Relaxed crystal structures

Sc3Si4Bi3 (P4/mmm), relaxed in r2SCAN+rVV10:
{"group": "P4/mmm", "cell": {"a": 3.308, "c": 19.98}, "sites": [["Sc", "1a", 0, 0, 0], ["Sc", "2h", 0.5, 0.5, 0.2281], ["Si", "2g", 0, 0, 0.141], ["Si", "2h", 0.5, 0.5, 0.0907], ["Bi", "1b", 0, 0, 0.5], ["Bi", "2g", 0, 0, 0.3392]]}

Sc3Si4Bi3 (Pmmm), relaxed in r2SCAN+rVV10:
{"group": "Pmmm", "cell": {"a": 3.755, "b": 3.777, "c": 15.002}, "sites": [["Sc", "1a", 0, 0, 0], ["Sc", "2r", 0, 0.5, 0.2168], ["Si", "2t", 0.5, 0.5, 0.0766], ["Si", "2s", 0.5, 0, 0.1662], ["Bi", "2s", 0.5, 0, 0.3521], ["Bi", "1g", 0, 0.5, 0.5]]}

Sc3Si4Bi3 (Pmmn), relaxed in r2SCAN+rVV10:
{"group": "Pmmn", "origin": 2, "cell": {"a": 3.847, "b": 3.681, "c": 30.135}, "sites": [["Sc", "2b", 0.25, 0.75, 0.0363], ["Si", "2b", 0.75, 0.25, 0.0565], ["Si", "2a", 0.75, 0.75, 0.108], ["Sc", "2a", 0.25, 0.25, 0.1316], ["Si", "2b", 0.25, 0.75, 0.2044], ["Si", "2b", 0.75, 0.25, 0.203], ["Sc", "2a", 0.75, 0.75, 0.2722], ["Bi", "2a", 0.25, 0.25, 0.3256], ["Bi", "2a", 0.75, 0.75, 0.3903], ["Bi", "2a", 0.25, 0.25, 0.4684]]}

Sc2Si3 (Pmmn), no spin, relaxed in r2SCAN+rVV10:
{"group": "Pmmn", "origin": 2, "cell": {"a": 3.874, "b": 3.666, "c": 12.052}, "sites": [["Sc", "2b", 0.25, 0.75, 0.0906], ["Si", "2b", 0.75, 0.25, 0.1399], ["Si", "2a", 0.75, 0.75, 0.2703], ["Sc", "2a", 0.25, 0.25, 0.3245], ["Si", "2b", 0.25, 0.75, 0.5039]]}

Sc3Si4Bi3 (Pmm2), relaxed in r2SCAN+rVV10:
{"group": "Pmm2", "cell": {"a": 3.965, "b": 3.697, "c": 120.452}, "sites": [["Sc", "1a", 0, 0, 0.0089], ["Si", "1d", 0.5, 0.5, 0.0154], ["Si", "1c", 0.5, 0, 0.0279], ["Sc", "1b", 0, 0.5, 0.0324], ["Sc", "1c", 0.5, 0, 0.0507], ["Si", "1b", 0, 0.5, 0.0554], ["Si", "1a", 0, 0, 0.0686], ["Sc", "1d", 0.5, 0.5, 0.0735], ["Sc", "1a", 0, 0, 0.0916], ["Si", "1d", 0.5, 0.5, 0.0964], ["Si", "1c", 0.5, 0, 0.1096], ["Sc", "1b", 0, 0.5, 0.1144], ["Sc", "1c", 0.5, 0, 0.1326], ["Si", "1b", 0, 0.5, 0.1374], ["Si", "1a", 0, 0, 0.1506], ["Sc", "1d", 0.5, 0.5, 0.1554], ["Sc", "1a", 0, 0, 0.1736], ["Si", "1d", 0.5, 0.5, 0.1784], ["Si", "1c", 0.5, 0, 0.1916], ["Sc", "1b", 0, 0.5, 0.1964], ["Sc", "1c", 0.5, 0, 0.2146], ["Si", "1b", 0, 0.5, 0.2189], ["Si", "1a", 0, 0, 0.2316], ["Si", "1c", 0.5, 0, 0.2423], ["Si", "1d", 0.5, 0.5, 0.2539], ["Si", "1b", 0, 0.5, 0.2646], ["Si", "1a", 0, 0, 0.2763], ["Si", "1c", 0.5, 0, 0.2871], ["Si", "1d", 0.5, 0.5, 0.2987], ["Si", "1b", 0, 0.5, 0.3093], ["Si", "1a", 0, 0, 0.3221], ["Sc", "1d", 0.5, 0.5, 0.3264], ["Sc", "1a", 0, 0, 0.3446], ["Si", "1d", 0.5, 0.5, 0.3494], ["Si", "1c", 0.5, 0, 0.3626], ["Sc", "1b", 0, 0.5, 0.3674], ["Sc", "1c", 0.5, 0, 0.3856], ["Si", "1b", 0, 0.5, 0.3904], ["Si", "1a", 0, 0, 0.4036], ["Sc", "1d", 0.5, 0.5, 0.4084], ["Sc", "1a", 0, 0, 0.4265], ["Si", "1d", 0.5, 0.5, 0.4313], ["Si", "1c", 0.5, 0, 0.4445], ["Sc", "1b", 0, 0.5, 0.4494], ["Sc", "1c", 0.5, 0, 0.4675], ["Si", "1b", 0, 0.5, 0.4723], ["Si", "1a", 0, 0, 0.4855], ["Sc", "1d", 0.5, 0.5, 0.4903], ["Sc", "1a", 0, 0, 0.5085], ["Si", "1d", 0.5, 0.5, 0.5133], ["Si", "1c", 0.5, 0, 0.5265], ["Sc", "1b", 0, 0.5, 0.5312], ["Sc", "1c", 0.5, 0, 0.5495], ["Si", "1b", 0, 0.5, 0.554], ["Si", "1a", 0, 0, 0.5665], ["Sc", "1d", 0.5, 0.5, 0.573], ["Bi", "1a", 0, 0, 0.5888], ["Bi", "1d", 0.5, 0.5, 0.6113], ["Bi", "1a", 0, 0, 0.6258], ["Bi", "1d", 0.5, 0.5, 0.646], ["Bi", "1a", 0, 0, 0.6616], ["Bi", "1d", 0.5, 0.5, 0.68], ["Bi", "1a", 0, 0, 0.6965], ["Bi", "1d", 0.5, 0.5, 0.714], ["Bi", "1a", 0, 0, 0.7309], ["Bi", "1d", 0.5, 0.5, 0.7482], ["Bi", "1a", 0, 0, 0.7653], ["Bi", "1d", 0.5, 0.5, 0.7823], ["Bi", "1a", 0, 0, 0.7996], ["Bi", "1d", 0.5, 0.5, 0.8166], ["Bi", "1a", 0, 0, 0.8338], ["Bi", "1d", 0.5, 0.5, 0.851], ["Bi", "1a", 0, 0, 0.8679], ["Bi", "1d", 0.5, 0.5, 0.8855], ["Bi", "1a", 0, 0, 0.9019], ["Bi", "1d", 0.5, 0.5, 0.9203], ["Bi", "1a", 0, 0, 0.9359], ["Bi", "1d", 0.5, 0.5, 0.9561], ["Bi", "1a", 0, 0, 0.9706], ["Bi", "1d", 0.5, 0.5, 0.9931]]}

Sc3Si4Bi3 (P21/m), relaxed in r2SCAN+rVV10:
{"group": "P2_1/m", "cell": {"a": 7.388, "b": 3.977, "c": 62.134, "beta": 86.44}, "sites": [["Sc", "2e", 0.3657, 0.25, 0.0178], ["Sc", "2e", 0.8657, 0.25, 0.0178], ["Si", "2e", 0.1111, 0.75, 0.0267], ["Si", "2e", 0.6111, 0.75, 0.0267], ["Si", "2e", 0.3477, 0.75, 0.0523], ["Si", "2e", 0.8477, 0.75, 0.0523], ["Sc", "2e", 0.0927, 0.25, 0.0619], ["Sc", "2e", 0.5927, 0.25, 0.0619], ["Si", "2e", 0.3246, 0.25, 0.0964], ["Si", "2e", 0.8247, 0.25, 0.0964], ["Si", "2e", 0.0756, 0.75, 0.0946], ["Si", "2e", 0.5756, 0.75, 0.0946], ["Sc", "2e", 0.3076, 0.75, 0.1291], ["Sc", "2e", 0.8075, 0.75, 0.1291], ["Si", "2e", 0.0525, 0.25, 0.1389], ["Si", "2e", 0.5525, 0.25, 0.1389], ["Si", "2e", 0.2892, 0.25, 0.1644], ["Si", "2e", 0.7891, 0.25, 0.1643], ["Sc", "2e", 0.0344, 0.75, 0.1733], ["Sc", "2e", 0.5345, 0.75, 0.1733], ["Sc", "2e", 0.2657, 0.25, 0.209], ["Sc", "2e", 0.7654, 0.25, 0.209], ["Si", "2e", 0.011, 0.75, 0.2175], ["Si", "2e", 0.5113, 0.75, 0.2176], ["Si", "2e", 0.2483, 0.75, 0.2418], ["Si", "2e", 0.7487, 0.75, 0.2419], ["Sc", "2e", -0.0083, 0.25, 0.2542], ["Sc", "2e", 0.4916, 0.25, 0.2544], ["Bi", "2e", 0.224, 0.75, 0.2848], ["Bi", "2e", 0.7248, 0.75, 0.2851], ["Bi", "2e", -0.0516, 0.25, 0.3318], ["Bi", "2e", 0.4465, 0.75, 0.3346], ["Bi", "2e", 0.0991, 0.75, 0.3622], ["Bi", "2e", 0.6177, 0.25, 0.3628], ["Bi", "2e", 0.2747, 0.25, 0.4092], ["Bi", "2e", 0.773, 0.75, 0.4099], ["Bi", "2e", 0.4328, 0.75, 0.4388], ["Bi", "2e", -0.0623, 0.25, 0.4388], ["Bi", "2e", 0.5959, 0.25, 0.4853], ["Bi", "2e", 0.0959, 0.75, 0.4852]]}

Sc3Si4Bi3 (P2/m), relaxed in r2SCAN+rVV10:
{"group": "P2/m", "cell": {"a": 7.413, "b": 3.982, "c": 62.106, "beta": 89.87}, "sites": [["Si", "2m", 0.1085, 0, 0.0157], ["Si", "2m", 0.6404, 0, 0.0075], ["Sc", "2n", 0.3796, 0.5, 0.0253], ["Sc", "2n", 0.863, 0.5, 0.0251], ["Si", "2m", 0.6213, 0, 0.0442], ["Si", "2m", 0.321, 0, 0.0575], ["Si", "2m", 0.9188, 0, 0.0577], ["Sc", "2n", 0.1211, 0.5, 0.0778], ["Sc", "2n", 0.6219, 0.5, 0.0747], ["Si", "2m", 0.4244, 0, 0.0954], ["Si", "2m", 0.8149, 0, 0.0957], ["Si", "2m", 0.1202, 0, 0.1079], ["Sc", "2n", 0.3606, 0.5, 0.1274], ["Sc", "2n", 0.8805, 0.5, 0.1275], ["Si", "2m", 0.1204, 0, 0.1445], ["Si", "2m", 0.6203, 0, 0.1383], ["Si", "2m", 0.3797, 0, 0.1656], ["Si", "2m", 0.8601, 0, 0.1656], ["Sc", "2n", 0.1198, 0.5, 0.1751], ["Sc", "2n", 0.6198, 0.5, 0.1735], ["Sc", "2m", 0.3689, 0, 0.2099], ["Sc", "2m", 0.8688, 0, 0.2099], ["Si", "2n", 0.1186, 0.5, 0.2188], ["Si", "2n", 0.619, 0.5, 0.2183], ["Si", "2n", 0.3692, 0.5, 0.2426], ["Si", "2n", 0.8674, 0.5, 0.2427], ["Sc", "2m", 0.1178, 0, 0.2551], ["Sc", "2m", 0.6178, 0, 0.2552], ["Bi", "2n", 0.366, 0.5, 0.2856], ["Bi", "2n", 0.8662, 0.5, 0.2858], ["Bi", "2m", 0.1138, 0, 0.3326], ["Bi", "2n", 0.6135, 0.5, 0.3354], ["Bi", "2n", 0.2801, 0.5, 0.3629], ["Bi", "2m", 0.7988, 0, 0.3634], ["Bi", "2m", 0.4795, 0, 0.4094], ["Bi", "2n", 0.9778, 0.5, 0.4104], ["Bi", "2n", 0.6517, 0.5, 0.439], ["Bi", "2m", 0.1581, 0, 0.439], ["Bi", "2m", 0.84, 0, 0.485], ["Bi", "2n", 0.3371, 0.5, 0.4856]]}

Sc3Si4Bi3 (P-62m), relaxed in r2SCAN+rVV10:
{"group": "P-62m", "cell": {"a": 6.253, "c": 33.299}, "sites": [["Sc", "3f", 0.3598, 0, 0], ["Si", "4h", "1/3", "2/3", 0.0585], ["Si", "6i", 0.7493, 0, 0.0584], ["Sc", "6i", 0.362, 0, 0.1172], ["Si", "4h", "1/3", "2/3", 0.176], ["Si", "6i", 0.7498, 0, 0.1748], ["Sc", "6i", 0.3613, 0, 0.232], ["Bi", "6i", 0.7042, 0, 0.3044], ["Bi", "6i", 0.2812, 0, 0.4131], ["Bi", "3g", 0.7109, 0, 0.5]]}

Sc15Si20Bi6 (P-62m), no spin, relaxed in r2SCAN+rVV10:
{"group": "P-62m", "cell": {"a": 6.257, "c": 24.292}, "sites": [["Sc", "3f", 0.36, 0, 0], ["Si", "4h", "1/3", "2/3", 0.0802], ["Si", "6i", 0.7491, 0, 0.08], ["Sc", "6i", 0.3622, 0, 0.1606], ["Si", "4h", "1/3", "2/3", 0.2411], ["Si", "6i", 0.7495, 0, 0.2396], ["Sc", "6i", 0.3614, 0, 0.318], ["Bi", "6i", 0.7055, 0, 0.4172]]}

Sc3Si4Bi3 (C2/m), relaxed in r2SCAN+rVV10:
{"group": "C2/m", "cell": {"a": 126.863, "b": 3.979, "c": 7.27, "beta": 91.84}, "sites": [["Si", "4i", 0.0078, 0, 0.1123], ["Si", "4i", 0.0037, 0, 0.6438], ["Sc", "4i", 0.5124, 0, 0.3855], ["Sc", "4i", 0.5125, 0, 0.8708], ["Si", "4i", 0.0217, 0, 0.633], ["Si", "4i", 0.0282, 0, 0.3332], ["Si", "4i", 0.0285, 0, 0.9373], ["Sc", "4i", 0.5385, 0, 0.1431], ["Sc", "4i", 0.5366, 0, 0.6424], ["Si", "4i", 0.0468, 0, 0.4513], ["Si", "4i", 0.0471, 0, 0.84], ["Si", "4i", 0.0533, 0, 0.1503], ["Sc", "4i", 0.5627, 0, 0.3981], ["Sc", "4i", 0.5628, 0, 0.9157], ["Si", "4i", 0.0711, 0, 0.1618], ["Si", "4i", 0.0682, 0, 0.66], ["Si", "4i", 0.0816, 0, 0.4278], ["Si", "4i", 0.0817, 0, 0.9075], ["Sc", "4i", 0.5862, 0, 0.1706], ["Sc", "4i", 0.5855, 0, 0.6697], ["Sc", "4i", 0.1033, 0, 0.4298], ["Sc", "4i", 0.1034, 0, 0.9299], ["Si", "4i", 0.6078, 0, 0.1822], ["Si", "4i", 0.6074, 0, 0.6824], ["Si", "4i", 0.6195, 0, 0.4406], ["Si", "4i", 0.6196, 0, 0.9374], ["Sc", "4i", 0.1257, 0, 0.1923], ["Sc", "4i", 0.1255, 0, 0.692], ["Bi", "4i", 0.6408, 0, 0.4473], ["Bi", "4i", 0.6408, 0, 0.9489], ["Bi", "4i", 0.162, 0, 0.2551], ["Bi", "4i", 0.1634, 0, 0.6764], ["Bi", "4i", 0.6809, 0, 0.7511], ["Bi", "4i", 0.6804, 0, 0.1727], ["Bi", "4i", 0.2009, 0, 0.1531], ["Bi", "4i", 0.202, 0, 0.5685], ["Bi", "4i", 0.7198, 0, 0.6314], ["Bi", "4i", 0.7205, 0, 0.0504], ["Bi", "4i", 0.2399, 0, 0.0553], ["Bi", "4i", 0.2411, 0, 0.4722]]}

Sc3Si4Bi3 (P63/mmc), relaxed in r2SCAN+rVV10:
{"group": "P6_3/mmc", "cell": {"a": 11.72, "c": 3.805}, "sites": [["Sc", "6h", 0.2371, 0.4742, 0.75], ["Si", "2c", "1/3", "2/3", 0.25], ["Si", "6h", 0.4594, 0.9188, 0.25], ["Bi", "6h", 0.1221, 0.2442, 0.25]]}

Sc3Si4Bi3 (P21/c), relaxed in r2SCAN+rVV10:
{"group": "P2_1/c", "cell": {"a": 62.97, "b": 3.952, "c": 7.35, "beta": 92.94}, "sites": [["Sc", "4e", 0.0173, 0.25, 0.3826], ["Sc", "4e", 0.0611, 0.25, 0.1518], ["Sc", "4e", 0.0961, 0.75, 0.4172], ["Sc", "4e", 0.1405, 0.7499, 0.1867], ["Sc", "4e", 0.2078, 0.2502, 0.4663], ["Sc", "4e", 0.2545, 0.2488, 0.2369], ["Si", "4e", 0.0267, 0.75, 0.1367], ["Si", "4e", 0.0521, 0.75, 0.3979], ["Si", "4e", 0.1052, 0.25, 0.1712], ["Si", "4e", 0.1301, 0.25, 0.4322], ["Si", "4e", 0.1735, 0.2498, 0.2011], ["Si", "4e", 0.1748, 0.7502, 0.4518], ["Si", "4e", 0.2185, 0.7498, 0.221], ["Si", "4e", 0.2419, 0.7493, 0.9813], ["Bi", "4e", 0.2849, 0.745, 0.5], ["Bi", "4e", 0.3329, 0.018, 0.7679], ["Bi", "4e", 0.3622, 0.5175, 0.9577], ["Bi", "4e", 0.4097, 0.4972, 0.3063], ["Bi", "4e", 0.439, -0.0028, 0.4959], ["Bi", "4e", 0.4855, 0.0002, 0.8325]]}
